Relaxed structures from a DFT study of Mo(NH)F3 adsorbed on Mo/N-terminated β-Mo2N(001)

They can include metastable forms and reference structures, such as a clean host or a free molecule. Learned potentials proposed many of the starting structures, and made any amorphous part.

A slab (F3HMo73N37), relaxed in rev-vdW-DF2 with the first 72 atoms held:
114
Lattice="12.0037 0 0 -3.0009 9.0027 0 0 0 27.5" pbc="T T F"
Mo 1.511 1.5 6
Mo 7.512 1.5 6
Mo -1.49 4.501 6
Mo 4.511 4.501 6
Mo 1.51 7.502 6
Mo 7.512 7.502 6
N 0.01 0 6.094
N 6.012 0 6.094
N 3.011 3.001 6.094
N 9.013 3.001 6.094
N 0.01 6.002 6.094
N 6.012 6.002 6.094
Mo 4.511 1.5 6.189
Mo 10.513 1.5 6.189
Mo 1.511 4.501 6.189
Mo 7.512 4.501 6.189
Mo -1.49 7.502 6.189
Mo 4.511 7.502 6.189
Mo 3.011 0 7.997
Mo 9.013 0 7.997
Mo 0.01 3.001 7.997
Mo 6.012 3.001 7.997
Mo 3.011 6.002 7.997
Mo 9.013 6.002 7.997
N 1.511 1.5 8.091
N 7.512 1.5 8.091
N -1.49 4.501 8.091
N 4.511 4.501 8.091
N 1.51 7.502 8.091
N 7.512 7.502 8.091
Mo 0.01 0 8.185
Mo 6.012 0 8.185
Mo 3.011 3.001 8.185
Mo 9.013 3.001 8.185
Mo 0.01 6.002 8.185
Mo 6.012 6.002 8.185
Mo 4.511 1.5 9.993
Mo 10.513 1.5 9.993
Mo 1.511 4.501 9.993
Mo 7.512 4.501 9.993
Mo -1.49 7.502 9.993
Mo 4.511 7.502 9.993
N 3.011 0 10.088
N 9.013 0 10.088
N 0.01 3.001 10.088
N 6.012 3.001 10.088
N 3.011 6.002 10.088
N 9.013 6.002 10.088
Mo 1.511 1.5 10.182
Mo 7.512 1.5 10.182
Mo -1.49 4.501 10.182
Mo 4.511 4.501 10.182
Mo 1.51 7.502 10.182
Mo 7.512 7.502 10.182
Mo 0.01 0 11.99
Mo 6.012 0 11.99
Mo 3.011 3.001 11.99
Mo 9.013 3.001 11.99
Mo 0.01 6.002 11.99
Mo 6.012 6.002 11.99
N 4.511 1.5 12.084
N 10.513 1.5 12.084
N 1.511 4.501 12.084
N 7.512 4.501 12.084
N -1.49 7.502 12.084
N 4.511 7.502 12.084
Mo 3.011 0 12.178
Mo 9.013 0 12.178
Mo 0.01 3.001 12.178
Mo 6.012 3.001 12.178
Mo 3.011 6.002 12.178
Mo 9.013 6.002 12.178
N 9.02 2.999 14.042
N 6.007 6.009 14.041
N -2.978 8.988 14.049
N 6.002 0.018 14.052
N 3.013 3.005 14.055
Mo -1.49 4.476 14.128
N 0.013 5.999 14.052
Mo 7.487 7.498 14.128
Mo 1.522 1.492 14.154
Mo 7.517 1.527 14.151
Mo 10.515 1.476 14.247
Mo 4.529 4.512 14.153
Mo -1.445 7.536 14.245
Mo 1.503 7.507 14.155
Mo 4.485 1.484 14.257
Mo 1.508 4.497 14.26
Mo 7.499 4.489 14.252
Mo 4.509 7.527 14.251
Mo 0.024 0.03 16.037
Mo 9.011 0.009 15.964
Mo 0.022 2.999 15.971
Mo 2.968 2.982 16.048
Mo 0.04 6.019 16.045
Mo 3.003 5.995 15.97
Mo 0.01 8.997 15.975
Mo 2.997 8.96 16.041
Mo 6.025 3.025 16.074
Mo 8.943 3.048 16.11
Mo 6.069 5.943 16.111
Mo 9.007 5.989 16.101
N -1.419 4.465 16.24
N 7.492 7.568 16.247
N 7.495 1.449 16.268
N 4.445 4.507 16.263
N 1.521 1.481 16.356
N 1.504 7.505 16.356
Mo 7.575 4.563 17.997
N 8.893 5.867 18.135
F 8.871 3.017 18.223
F 6.117 3.116 18.205
F 6.037 5.869 18.222
H 9.406 6.359 18.873

A slab (F3HMo73N37), relaxed in rev-vdW-DF2 with the first 72 atoms held:
114
Lattice="12.0037 0 0 -3.0009 9.0027 0 0 0 27.5" pbc="T T F"
Mo 1.511 1.5 6
Mo 7.512 1.5 6
Mo -1.49 4.501 6
Mo 4.511 4.501 6
Mo 1.51 7.502 6
Mo 7.512 7.502 6
N 0.01 0 6.094
N 6.012 0 6.094
N 3.011 3.001 6.094
N 9.013 3.001 6.094
N 0.01 6.002 6.094
N 6.012 6.002 6.094
Mo 4.511 1.5 6.189
Mo 10.513 1.5 6.189
Mo 1.511 4.501 6.189
Mo 7.512 4.501 6.189
Mo -1.49 7.502 6.189
Mo 4.511 7.502 6.189
Mo 3.011 0 7.997
Mo 9.013 0 7.997
Mo 0.01 3.001 7.997
Mo 6.012 3.001 7.997
Mo 3.011 6.002 7.997
Mo 9.013 6.002 7.997
N 1.511 1.5 8.091
N 7.512 1.5 8.091
N -1.49 4.501 8.091
N 4.511 4.501 8.091
N 1.51 7.502 8.091
N 7.512 7.502 8.091
Mo 0.01 0 8.185
Mo 6.012 0 8.185
Mo 3.011 3.001 8.185
Mo 9.013 3.001 8.185
Mo 0.01 6.002 8.185
Mo 6.012 6.002 8.185
Mo 4.511 1.5 9.993
Mo 10.513 1.5 9.993
Mo 1.511 4.501 9.993
Mo 7.512 4.501 9.993
Mo -1.49 7.502 9.993
Mo 4.511 7.502 9.993
N 3.011 0 10.088
N 9.013 0 10.088
N 0.01 3.001 10.088
N 6.012 3.001 10.088
N 3.011 6.002 10.088
N 9.013 6.002 10.088
Mo 1.511 1.5 10.182
Mo 7.512 1.5 10.182
Mo -1.49 4.501 10.182
Mo 4.511 4.501 10.182
Mo 1.51 7.502 10.182
Mo 7.512 7.502 10.182
Mo 0.01 0 11.99
Mo 6.012 0 11.99
Mo 3.011 3.001 11.99
Mo 9.013 3.001 11.99
Mo 0.01 6.002 11.99
Mo 6.012 6.002 11.99
N 4.511 1.5 12.084
N 10.513 1.5 12.084
N 1.511 4.501 12.084
N 7.512 4.501 12.084
N -1.49 7.502 12.084
N 4.511 7.502 12.084
Mo 3.011 0 12.178
Mo 9.013 0 12.178
Mo 0.01 3.001 12.178
Mo 6.012 3.001 12.178
Mo 3.011 6.002 12.178
Mo 9.013 6.002 12.178
N 0.011 0 14.03
N 9.007 3.009 14.043
N 6.001 6.014 14.049
N 6.014 0.004 14.055
Mo 1.495 1.483 14.13
N 3.013 2.998 14.051
N 0.022 5.988 14.051
Mo 7.526 7.525 14.136
Mo 7.529 1.515 14.156
Mo 1.544 4.529 14.249
Mo 4.505 4.505 14.155
Mo 10.504 4.478 14.157
Mo -1.487 7.484 14.248
Mo 1.518 7.498 14.158
Mo 4.512 1.504 14.259
Mo 10.516 1.5 14.263
Mo 7.51 4.52 14.252
Mo 4.477 7.481 14.25
Mo 3.015 0.01 15.971
Mo 3.048 3.026 16.044
Mo 6.001 3.001 15.973
Mo 0.012 6.044 16.039
Mo 3.008 6.005 15.972
Mo 5.997 5.968 16.038
Mo 9.01 6.009 15.965
Mo 2.965 8.994 16.048
Mo 9.03 0.04 16.067
Mo -0.018 2.977 16.066
Mo 9.055 2.969 16.122
Mo 11.967 0.033 16.169
N 1.573 1.51 16.238
N 7.444 1.516 16.264
N -1.493 4.563 16.272
N 7.49 7.45 16.252
N 4.503 4.516 16.354
N 1.511 7.497 16.356
Mo 10.572 1.451 18.015
N 11.878 0.129 18.194
F 9.034 0.163 18.2
F 9.115 2.911 18.232
F -0.13 2.977 18.201
H -2.681 8.665 18.991

A slab (F3HMo73N37), relaxed in rev-vdW-DF2 with the first 72 atoms held:
114
Lattice="12.0037 0 0 -3.0009 9.0027 0 0 0 27.5" pbc="T T F"
Mo 1.511 1.5 6
Mo 7.512 1.5 6
Mo -1.49 4.501 6
Mo 4.511 4.501 6
Mo 1.51 7.502 6
Mo 7.512 7.502 6
N 0.01 0 6.094
N 6.012 0 6.094
N 3.011 3.001 6.094
N 9.013 3.001 6.094
N 0.01 6.002 6.094
N 6.012 6.002 6.094
Mo 4.511 1.5 6.189
Mo 10.513 1.5 6.189
Mo 1.511 4.501 6.189
Mo 7.512 4.501 6.189
Mo -1.49 7.502 6.189
Mo 4.511 7.502 6.189
Mo 3.011 0 7.997
Mo 9.013 0 7.997
Mo 0.01 3.001 7.997
Mo 6.012 3.001 7.997
Mo 3.011 6.002 7.997
Mo 9.013 6.002 7.997
N 1.511 1.5 8.091
N 7.512 1.5 8.091
N -1.49 4.501 8.091
N 4.511 4.501 8.091
N 1.51 7.502 8.091
N 7.512 7.502 8.091
Mo 0.01 0 8.185
Mo 6.012 0 8.185
Mo 3.011 3.001 8.185
Mo 9.013 3.001 8.185
Mo 0.01 6.002 8.185
Mo 6.012 6.002 8.185
Mo 4.511 1.5 9.993
Mo 10.513 1.5 9.993
Mo 1.511 4.501 9.993
Mo 7.512 4.501 9.993
Mo -1.49 7.502 9.993
Mo 4.511 7.502 9.993
N 3.011 0 10.088
N 9.013 0 10.088
N 0.01 3.001 10.088
N 6.012 3.001 10.088
N 3.011 6.002 10.088
N 9.013 6.002 10.088
Mo 1.511 1.5 10.182
Mo 7.512 1.5 10.182
Mo -1.49 4.501 10.182
Mo 4.511 4.501 10.182
Mo 1.51 7.502 10.182
Mo 7.512 7.502 10.182
Mo 0.01 0 11.99
Mo 6.012 0 11.99
Mo 3.011 3.001 11.99
Mo 9.013 3.001 11.99
Mo 0.01 6.002 11.99
Mo 6.012 6.002 11.99
N 4.511 1.5 12.084
N 10.513 1.5 12.084
N 1.511 4.501 12.084
N 7.512 4.501 12.084
N -1.49 7.502 12.084
N 4.511 7.502 12.084
Mo 3.011 0 12.178
Mo 9.013 0 12.178
Mo 0.01 3.001 12.178
Mo 6.012 3.001 12.178
Mo 3.011 6.002 12.178
Mo 9.013 6.002 12.178
N -0.003 0.014 14.048
N 3.015 2.994 14.041
N 0.003 6.003 14.041
Mo 1.535 1.504 14.127
N 9.009 3.003 14.052
Mo -1.491 4.527 14.125
N 6.009 5.998 14.056
N 3.021 8.985 14.053
Mo 7.52 1.497 14.156
Mo 10.468 1.467 14.245
Mo 4.493 4.49 14.155
Mo -1.492 7.527 14.248
Mo 1.506 7.475 14.153
Mo 7.501 7.511 14.154
Mo 4.514 1.477 14.251
Mo 1.524 4.514 14.252
Mo 7.514 4.505 14.259
Mo 4.537 7.519 14.258
Mo 6.025 0.044 16.041
Mo 9.012 0.005 15.974
Mo 6.02 3.007 15.97
Mo 8.984 2.984 16.045
Mo 6.056 6.021 16.049
Mo 9.001 6.002 15.97
Mo 0.011 8.994 15.964
Mo 8.998 8.973 16.037
Mo 0.017 3.014 16.1
Mo 2.956 3.063 16.111
Mo 0.082 5.959 16.11
Mo 2.997 5.978 16.076
N 1.533 1.436 16.244
N 10.444 4.54 16.236
N 4.579 4.497 16.266
N 1.529 7.556 16.271
N 7.52 1.499 16.356
N 7.503 7.521 16.356
Mo 1.448 4.44 17.998
N 0.133 3.134 18.133
F 2.985 3.133 18.223
F 2.907 5.887 18.207
F 0.15 5.985 18.223
H -0.375 2.64 18.873
